Relaxed structures from a DFT study of InCl3 adsorbed on Si(100)-(2×1), with one OH and one H on each dimer, and every OH on the same side of the row

They can include metastable forms and reference structures, such as a clean host or a free molecule. Learned potentials proposed many of the starting structures, and made any amorphous part.

A slab (Cl3H24InO4Si56), relaxed in r2SCAN+rVV10 with the first 32 atoms held:
88
Lattice="10.8715 0 0 0 10.8715 0 0 0 32" pbc="T T F"
H 0.806 0.806 5.006
H 6.239 0.804 5
H 1.912 1.912 5.006
H 7.35 1.914 5
H 3.524 3.524 5.006
H 8.957 3.522 5
H 4.63 4.63 5.006
H 10.068 4.632 5
H 0.804 6.239 5
H 6.242 6.242 5.006
H 7.348 7.348 5.006
H 1.914 7.35 5
H 3.522 8.957 5
H 8.959 8.959 5.006
H 4.632 10.068 5
H 10.066 10.066 5.006
Si 0 0 5.928
Si 5.436 0 5.928
Si 2.718 2.718 5.928
Si 8.154 2.718 5.928
Si 0 5.436 5.928
Si 5.436 5.436 5.928
Si 2.718 8.154 5.928
Si 8.154 8.154 5.928
Si 4.077 1.359 7.287
Si 9.513 1.359 7.287
Si 1.359 4.077 7.287
Si 6.795 4.077 7.287
Si 4.077 6.795 7.287
Si 9.513 6.795 7.287
Si 1.359 9.513 7.287
Si 6.795 9.513 7.287
Si 8.13 0.019 8.645
Si 5.45 2.686 8.643
Si 10.852 2.745 8.647
Si 8.19 5.418 8.64
Si 2.691 5.456 8.644
Si 0.011 8.125 8.645
Si 5.416 8.18 8.643
Si 2.742 10.866 8.645
Si 1.368 1.379 9.934
Si 4.054 4.054 9.919
Si 6.819 6.81 9.909
Si 9.496 9.498 9.928
Si 6.79 1.352 10.08
Si 9.527 4.088 10.086
Si 1.343 6.781 10.079
Si 4.083 9.529 10.072
Si 5.487 5.388 11.164
Si 0.026 10.841 11.204
Si 2.697 2.74 11.308
Si 8.142 8.157 11.291
Si 2.705 8.163 11.43
Si 5.437 0 11.501
Si 8.164 2.715 11.451
Si 0.004 5.433 11.526
Si 9.596 1.263 12.642
Si 4.178 6.708 12.556
Si 6.743 4.136 12.706
Si 1.297 9.571 12.718
Si 4.007 1.429 12.752
Si 9.447 6.873 12.769
Si 6.846 9.454 12.804
Si 1.395 4.011 12.86
Si 4.963 3.22 13.943
Si 3.312 4.975 13.866
Si 7.643 5.926 13.944
Si 5.886 7.581 13.901
Si 2.224 0.476 13.951
Si 0.452 2.12 13.982
Si 10.375 8.681 13.957
Si 8.677 10.41 13.957
H 2.58 0.072 15.343
H 5.333 2.913 15.355
H 7.931 5.55 15.358
O 3.135 5.724 15.415
O 5.106 7.72 15.392
H 10.765 8.357 15.358
O 8.278 0.063 15.474
O 10.628 2.241 15.483
H 3.78 6.458 15.558
H 8.867 0.747 15.822
H 0.361 2.479 16.204
H 5.591 8.056 16.153
Cl 10.68 5.557 16.486
Cl 2.432 2.864 17.161
In 2.001 5.185 17.186
Cl 3.096 6.567 18.688

A slab (Cl3H24InO4Si56), relaxed in r2SCAN+rVV10 with the first 32 atoms held:
88
Lattice="10.8715 0 0 0 10.8715 0 0 0 32" pbc="T T F"
H 0.806 0.806 5.006
H 6.239 0.804 5
H 1.912 1.912 5.006
H 7.35 1.914 5
H 3.524 3.524 5.006
H 8.957 3.522 5
H 4.63 4.63 5.006
H 10.068 4.632 5
H 0.804 6.239 5
H 6.242 6.242 5.006
H 7.348 7.348 5.006
H 1.914 7.35 5
H 3.522 8.957 5
H 8.959 8.959 5.006
H 4.632 10.068 5
H 10.066 10.066 5.006
Si 0 0 5.928
Si 5.436 0 5.928
Si 2.718 2.718 5.928
Si 8.154 2.718 5.928
Si 0 5.436 5.928
Si 5.436 5.436 5.928
Si 2.718 8.154 5.928
Si 8.154 8.154 5.928
Si 4.077 1.359 7.287
Si 9.513 1.359 7.287
Si 1.359 4.077 7.287
Si 6.795 4.077 7.287
Si 4.077 6.795 7.287
Si 9.513 6.795 7.287
Si 1.359 9.513 7.287
Si 6.795 9.513 7.287
Si 8.13 0.019 8.645
Si 5.449 2.686 8.643
Si 10.852 2.745 8.647
Si 8.19 5.418 8.64
Si 2.691 5.456 8.644
Si 0.011 8.125 8.645
Si 5.416 8.18 8.643
Si 2.742 10.866 8.645
Si 1.367 1.379 9.934
Si 4.053 4.054 9.919
Si 6.819 6.81 9.909
Si 9.496 9.498 9.927
Si 6.789 1.353 10.08
Si 9.527 4.089 10.086
Si 1.342 6.78 10.079
Si 4.082 9.528 10.072
Si 5.486 5.387 11.164
Si 0.026 10.84 11.203
Si 2.696 2.74 11.308
Si 8.142 8.156 11.291
Si 2.705 8.162 11.43
Si 5.437 0 11.5
Si 8.164 2.715 11.451
Si 0.003 5.433 11.527
Si 9.595 1.262 12.64
Si 4.177 6.708 12.556
Si 6.742 4.136 12.706
Si 1.296 9.571 12.717
Si 4.006 1.428 12.751
Si 9.446 6.873 12.77
Si 6.846 9.454 12.802
Si 1.395 4.011 12.862
Si 4.963 3.22 13.943
Si 3.312 4.974 13.866
Si 7.64 5.926 13.944
Si 5.885 7.582 13.9
Si 2.224 0.475 13.95
Si 0.451 2.118 13.982
Si 10.374 8.682 13.957
Si 8.676 10.411 13.957
H 2.579 0.071 15.342
H 5.333 2.912 15.354
H 7.926 5.551 15.358
O 3.134 5.722 15.416
O 5.107 7.722 15.392
H 10.764 8.36 15.358
O 8.275 0.066 15.472
O 10.626 2.232 15.483
H 3.778 6.457 15.561
H 8.865 0.749 15.819
H 0.358 2.467 16.204
H 5.591 8.062 16.151
Cl 10.67 5.549 16.449
Cl 2.427 2.862 17.153
In 1.983 5.182 17.174
Cl 3.048 6.563 18.697

A slab (Cl3H24InO4Si56), relaxed in r2SCAN+rVV10 with the first 32 atoms held:
88
Lattice="10.8715 0 0 0 10.8715 0 0 0 32" pbc="T T F"
H 0.806 0.806 5.006
H 6.239 0.804 5
H 1.912 1.912 5.006
H 7.35 1.914 5
H 3.524 3.524 5.006
H 8.957 3.522 5
H 4.63 4.63 5.006
H 10.068 4.632 5
H 0.804 6.239 5
H 6.242 6.242 5.006
H 7.348 7.348 5.006
H 1.914 7.35 5
H 3.522 8.957 5
H 8.959 8.959 5.006
H 4.632 10.068 5
H 10.066 10.066 5.006
Si 0 0 5.928
Si 5.436 0 5.928
Si 2.718 2.718 5.928
Si 8.154 2.718 5.928
Si 0 5.436 5.928
Si 5.436 5.436 5.928
Si 2.718 8.154 5.928
Si 8.154 8.154 5.928
Si 4.077 1.359 7.287
Si 9.513 1.359 7.287
Si 1.359 4.077 7.287
Si 6.795 4.077 7.287
Si 4.077 6.795 7.287
Si 9.513 6.795 7.287
Si 1.359 9.513 7.287
Si 6.795 9.513 7.287
Si 8.133 0.026 8.643
Si 5.46 2.712 8.645
Si 10.848 2.737 8.645
Si 8.168 5.404 8.643
Si 2.698 5.463 8.646
Si 0.037 8.136 8.64
Si 5.409 8.174 8.644
Si 2.729 10.843 8.645
Si 1.343 1.345 9.928
Si 4.086 4.097 9.934
Si 6.772 6.772 9.919
Si 9.537 9.528 9.909
Si 6.801 1.375 10.072
Si 9.508 4.07 10.08
Si 1.373 6.806 10.086
Si 4.06 9.498 10.079
Si 2.744 2.687 11.204
Si 8.204 8.105 11.164
Si 10.86 0.003 11.291
Si 5.415 5.458 11.308
Si 5.423 0.009 11.43
Si 8.155 2.718 11.501
Si 0.011 5.432 11.451
Si 2.722 8.151 11.527
Si 1.442 3.98 12.642
Si 6.896 9.426 12.556
Si 4.015 1.417 12.717
Si 9.461 6.854 12.706
Si 9.564 1.3 12.804
Si 6.725 4.146 12.751
Si 1.293 9.591 12.769
Si 4.113 6.729 12.861
Si 7.681 5.938 13.943
Si 6.03 7.692 13.865
Si 10.36 8.643 13.944
Si 8.604 10.298 13.901
Si 2.221 0.528 13.957
Si 0.523 2.256 13.957
Si 4.942 3.193 13.951
Si 3.17 4.837 13.982
H 5.298 2.789 15.343
H 2.612 0.205 15.358
H 8.051 5.631 15.354
H 10.648 8.268 15.358
O 5.853 8.441 15.414
O 7.824 10.437 15.392
O 0.125 2.782 15.474
O 2.474 4.956 15.483
H 6.499 9.175 15.558
H 0.714 3.466 15.821
H 3.078 5.193 16.204
H 8.309 10.771 16.154
Cl 2.524 8.275 16.475
Cl 5.147 5.581 17.159
In 4.714 7.902 17.181
Cl 5.806 9.282 18.688

A slab (Cl3H24InO4Si56), relaxed in r2SCAN+rVV10 with the first 32 atoms held:
88
Lattice="10.8715 0 0 0 10.8715 0 0 0 32" pbc="T T F"
H 0.806 0.806 5.006
H 6.239 0.804 5
H 1.912 1.912 5.006
H 7.35 1.914 5
H 3.524 3.524 5.006
H 8.957 3.522 5
H 4.63 4.63 5.006
H 10.068 4.632 5
H 0.804 6.239 5
H 6.242 6.242 5.006
H 7.348 7.348 5.006
H 1.914 7.35 5
H 3.522 8.957 5
H 8.959 8.959 5.006
H 4.632 10.068 5
H 10.066 10.066 5.006
Si 0 0 5.928
Si 5.436 0 5.928
Si 2.718 2.718 5.928
Si 8.154 2.718 5.928
Si 0 5.436 5.928
Si 5.436 5.436 5.928
Si 2.718 8.154 5.928
Si 8.154 8.154 5.928
Si 4.077 1.359 7.287
Si 9.513 1.359 7.287
Si 1.359 4.077 7.287
Si 6.795 4.077 7.287
Si 4.077 6.795 7.287
Si 9.513 6.795 7.287
Si 1.359 9.513 7.287
Si 6.795 9.513 7.287
Si 8.127 0.023 8.642
Si 5.451 2.69 8.644
Si 10.85 2.744 8.646
Si 8.18 5.421 8.645
Si 2.695 5.452 8.643
Si 0.016 8.127 8.643
Si 5.418 8.178 8.644
Si 2.746 10.856 8.644
Si 1.371 1.372 9.922
Si 4.068 4.065 9.926
Si 6.804 6.806 9.926
Si 9.492 9.498 9.918
Si 6.791 1.357 10.08
Si 9.517 4.085 10.082
Si 1.351 6.782 10.074
Si 4.089 9.525 10.078
Si 5.462 5.409 11.211
Si 0.01 10.854 11.196
Si 2.707 2.727 11.284
Si 8.142 8.162 11.283
Si 2.736 8.136 11.437
Si 8.148 2.724 11.463
Si 0.001 5.432 11.501
Si 5.456 10.864 11.502
Si 9.582 1.268 12.654
Si 4.052 1.451 12.747
Si 6.729 4.146 12.731
Si 4.167 6.704 12.653
Si 9.439 6.862 12.747
Si 1.277 9.529 12.669
Si 1.423 4.023 12.798
Si 6.864 9.451 12.809
Si 2.174 0.512 13.781
Si 0.439 2.192 13.941
Si 10.38 8.653 13.947
Si 4.936 3.259 13.978
Si 3.233 4.991 13.971
Si 7.641 5.94 13.958
Si 5.891 7.622 13.962
Si 8.701 10.396 13.97
H 2.465 10.84 15.209
H 10.799 8.306 15.337
H 5.344 2.888 15.362
H 8.003 5.556 15.354
O 8.355 0.025 15.505
O 10.719 2.364 15.479
O 2.794 5.548 15.463
O 5.245 7.871 15.468
H 3.37 6.22 15.847
H 8.927 0.72 15.855
H 5.476 8.68 15.949
H 0.491 2.635 16.153
Cl 5.437 10.86 16.655
In 3.157 0.383 17.007
Cl 2.598 2.658 17.147
Cl 1.894 9.698 18.164

A slab (Cl3H24InO4Si56), relaxed in r2SCAN+rVV10 with the first 32 atoms held:
88
Lattice="10.8715 0 0 0 10.8715 0 0 0 32" pbc="T T F"
H 0.806 0.806 5.006
H 6.239 0.804 5
H 1.912 1.912 5.006
H 7.35 1.914 5
H 3.524 3.524 5.006
H 8.957 3.522 5
H 4.63 4.63 5.006
H 10.068 4.632 5
H 0.804 6.239 5
H 6.242 6.242 5.006
H 7.348 7.348 5.006
H 1.914 7.35 5
H 3.522 8.957 5
H 8.959 8.959 5.006
H 4.632 10.068 5
H 10.066 10.066 5.006
Si 0 0 5.928
Si 5.436 0 5.928
Si 2.718 2.718 5.928
Si 8.154 2.718 5.928
Si 0 5.436 5.928
Si 5.436 5.436 5.928
Si 2.718 8.154 5.928
Si 8.154 8.154 5.928
Si 4.077 1.359 7.287
Si 9.513 1.359 7.287
Si 1.359 4.077 7.287
Si 6.795 4.077 7.287
Si 4.077 6.795 7.287
Si 9.513 6.795 7.287
Si 1.359 9.513 7.287
Si 6.795 9.513 7.287
Si 8.152 0.017 8.641
Si 5.441 2.711 8.64
Si 10.844 2.744 8.649
Si 2.704 5.439 8.643
Si 8.174 5.41 8.644
Si 0.022 8.146 8.639
Si 5.413 8.175 8.646
Si 2.736 10.848 8.647
Si 1.351 1.358 9.927
Si 6.788 6.784 9.921
Si 6.806 1.377 10.027
Si 4.062 4.064 9.966
Si 1.355 6.785 10.04
Si 9.544 9.534 9.951
Si 9.506 4.077 10.09
Si 4.071 9.511 10.082
Si 8.18 8.137 11.212
Si 0.023 0.039 11.31
Si 2.691 2.677 11.288
Si 5.43 5.438 11.269
Si 5.478 0.021 11.416
Si 8.12 2.717 11.47
Si 0.009 5.454 11.458
Si 2.709 8.108 11.451
Si 6.874 9.432 12.646
Si 4.089 1.445 12.718
Si 1.441 4.045 12.719
Si 9.442 6.862 12.723
Si 1.272 9.512 12.727
Si 9.511 1.284 12.753
Si 6.719 4.154 12.75
Si 4.147 6.734 12.761
Si 7.636 5.964 13.938
Si 5.96 7.69 13.939
Si 3.028 10.57 13.862
Si 10.807 2.781 14.005
Si 4.938 3.24 13.995
Si 3.214 4.959 14.005
Si 10.347 8.641 13.976
H 4.069 9.52 13.971
Si 8.595 10.325 13.968
O 9.67 3.814 14.671
H 9.985 4.498 15.27
H 5.315 2.832 15.379
H 7.951 5.687 15.368
H 10.726 8.257 15.366
O 2.776 5.482 15.496
O 5.602 8.175 15.479
O 7.949 10.573 15.468
H 6.178 8.861 15.839
Cl 2.782 10.863 15.974
In 0.843 1.763 16.185
H 2.604 4.827 16.196
H 8.572 10.824 16.176
Cl 10.302 0.355 17.5
Cl 2.045 3.225 17.644
